Relaxed crystal structures

Na2Be2Si3O9 (Pnma), relaxed in r2SCAN:
{"group": "Pnma", "cell": {"a": 11.759, "b": 9.419, "c": 6.812}, "sites": [["Na", "8d", 0.1508, 0.0307, 0.1539], ["Be", "8d", 0.0697, 0.0591, 0.5945], ["Si", "4c", 0.0038, 0.25, 0.9008], ["Si", "4c", 0.2541, 0.25, 0.474], ["Si", "4c", 0.4374, 0.25, 0.17], ["O", "4c", 0.0261, 0.25, 0.1418], ["O", "4c", 0.3066, 0.25, 0.2487], ["O", "4c", 0.364, 0.25, 0.623], ["O", "8d", 0.0406, 0.6092, 0.5449], ["O", "8d", 0.0534, 0.1034, 0.8184], ["O", "8d", 0.1875, 0.1031, 0.4981]]}

NaAlSiO4 (P63), relaxed in r2SCAN:
{"group": "P6_3", "cell": {"a": 9.877, "c": 8.334}, "sites": [["Na", "2a", 0, 0, 0.995], ["Na", "6c", 0.4467, 1.0057, 0.988], ["Al", "2b", "1/3", "2/3", 0.6875], ["Si", "2b", "1/3", "2/3", 0.2864], ["Si", "6c", 0.328, 0.0865, 0.3044], ["Al", "6c", 0.3278, 0.0855, 0.6736], ["O", "2b", "1/3", "2/3", 0.48], ["O", "6c", 0.3009, 0.0061, 0.4806], ["O", "6c", 0.5244, 0.1681, 0.7223], ["O", "6c", 0.5094, 0.1568, 0.2535], ["O", "6c", 0.281, 0.2217, 0.3149], ["O", "6c", 0.2587, 0.2171, 0.6718]]}

NaSiBO4 (P63), no spin, relaxed in r2SCAN:
{"group": "P6_3", "cell": {"a": 9.246, "c": 7.716}, "sites": [["Na", "2a", 0, 0, 0], ["Na", "6c", 0.0051, 0.4538, 0.0337], ["Si", "2b", "1/3", "2/3", 0.2361], ["Si", "6c", 0.0973, 0.3264, 0.7199], ["B", "2b", "1/3", "2/3", 0.8339], ["B", "6c", 0.0971, 0.3282, 0.3514], ["O", "2b", "1/3", "2/3", 0.0267], ["O", "6c", 0.0199, 0.2973, 0.5252], ["O", "6c", 0.0303, 0.7749, 0.7233], ["O", "6c", 0.0546, 0.7749, 0.355], ["O", "6c", 0.1646, 0.5055, 0.3069], ["O", "6c", 0.1794, 0.5219, 0.7704]]}

NaAlSiO4 (Pca21), relaxed in r2SCAN:
{"group": "Pca2_1", "cell": {"a": 10.17, "b": 5.081, "c": 14.233}, "sites": [["Na", "4a", -0.006, 0.5588, 0.063], ["Na", "4a", 0.7066, 1.0049, 0.8208], ["Al", "4a", 0.0326, 0.0425, 0.1931], ["Al", "4a", 0.7351, 0.511, 0.943], ["Si", "4a", 0.9828, 0.4557, 0.8154], ["Si", "4a", 0.2818, -0.0215, 0.0716], ["O", "4a", 0.3083, 0.2293, 0.0029], ["O", "4a", 0.6982, 0.249, 1.0176], ["O", "4a", 0.4255, 0.8655, 0.1025], ["O", "4a", 0.5891, 0.6285, 0.8954], ["O", "4a", 0.9993, 0.2333, 0.292], ["O", "4a", 0.0074, 0.2832, 0.7207], ["O", "4a", 0.1983, 0.0695, 0.1637], ["O", "4a", 0.8357, 0.3926, 0.8539]]}

NaSiBO4 (Pca21), relaxed in r2SCAN:
{"group": "Pca2_1", "cell": {"a": 9.456, "b": 4.713, "c": 13.332}, "sites": [["Na", "4a", 0.0069, 0.5204, 0.063], ["Na", "4a", 0.7308, 0.9729, 0.8229], ["B", "4a", 0.0158, 0.0228, 0.194], ["B", "4a", 0.7325, 0.4945, 0.9401], ["Si", "4a", 0.9839, 0.4793, 0.8158], ["Si", "4a", 0.2679, 0.0063, 0.069], ["O", "4a", 0.3009, 0.2864, 0.0013], ["O", "4a", 0.7007, 0.2392, 0.9989], ["O", "4a", 0.4179, 0.8986, 0.1134], ["O", "4a", 0.5957, 0.6074, 0.9036], ["O", "4a", 0.9902, 0.191, 0.2854], ["O", "4a", 0.0075, 0.2787, 0.7181], ["O", "4a", 0.1614, 0.0809, 0.1607], ["O", "4a", 0.8233, 0.4239, 0.8546]]}

NaSiBO4 (Pna21), no spin, relaxed in r2SCAN:
{"group": "Pna2_1", "cell": {"a": 7.892, "b": 7.802, "c": 4.788}, "sites": [["Na", "4a", 0.4829, 0.1375, 0.75], ["Si", "4a", 0.3542, 0.3486, 0.2687], ["B", "4a", 0.2114, 0.0243, 0.2694], ["O", "4a", 0.0518, 0.1095, 0.2508], ["O", "4a", 0.349, 0.1438, 0.1901], ["O", "4a", 0.2555, -0.0351, 0.5541], ["O", "4a", 0.22, 0.8718, 0.084]]}

Na3Si5B3O16 (P21), relaxed in r2SCAN:
{"group": "P112_1", "cell": {"a": 9.633, "b": 4.701, "c": 13.526, "gamma": 90.3}, "sites": [["Na", "2a", 0.0091, 0.5087, 0.063], ["Na", "2a", 0.4869, 0.488, 0.0636], ["Na", "2a", 0.2351, 0.0271, 0.8157], ["B", "2a", 0.0016, 0.0413, 0.1901], ["B", "2a", 0.5065, 0.9608, 0.1918], ["Si", "2a", 0.7291, 0.4966, 0.9291], ["B", "2a", 0.2285, 0.4948, 0.9378], ["Si", "2a", 0.9921, 0.463, 0.8082], ["Si", "2a", 0.4707, 0.5326, 0.8082], ["Si", "2a", 0.2538, 0.0034, 0.067], ["Si", "2a", 0.7546, 0.99, 0.0692], ["O", "2a", 0.2979, 0.2689, -0.0055], ["O", "2a", 0.8083, 0.7312, -0.0022], ["O", "2a", 0.6843, 0.2341, 0.0004], ["O", "2a", 0.1974, 0.7413, 0.9997], ["O", "2a", 0.3926, 0.8989, 0.1233], ["O", "2a", 0.8872, 0.128, 0.1219], ["O", "2a", 0.5827, 0.6271, 0.8939], ["O", "2a", 0.0945, 0.3803, 0.8997], ["O", "2a", 0.9856, 0.2062, 0.2807], ["O", "2a", 0.4989, 0.7964, 0.2827], ["O", "2a", 0.0193, 0.2629, 0.7124], ["O", "2a", 0.4867, 0.7336, 0.7121], ["O", "2a", 0.1319, 0.1076, 0.1403], ["O", "2a", 0.6386, 0.8647, 0.1425], ["O", "2a", 0.8327, 0.3997, 0.8437], ["O", "2a", 0.3163, 0.5779, 0.8533]]}

NaSiBO4 (Pc), no spin, relaxed in r2SCAN:
{"group": "Pn", "cell": {"a": 6.686, "b": 4.78, "c": 4.702, "beta": 90.26}, "sites": [["Na", "2a", 0.125, 0.2548, 0.5], ["Si", "2a", 0.1276, 0.7877, 0.0104], ["B", "2a", 0.8776, 0.7111, 0.5101], ["O", "2a", 0.0573, 0.7717, 0.3409], ["O", "2a", 0.9333, 0.7313, 0.8119], ["O", "2a", 0.2094, 0.1014, 0.9474], ["O", "2a", 0.8106, 0.4248, 0.4444]]}
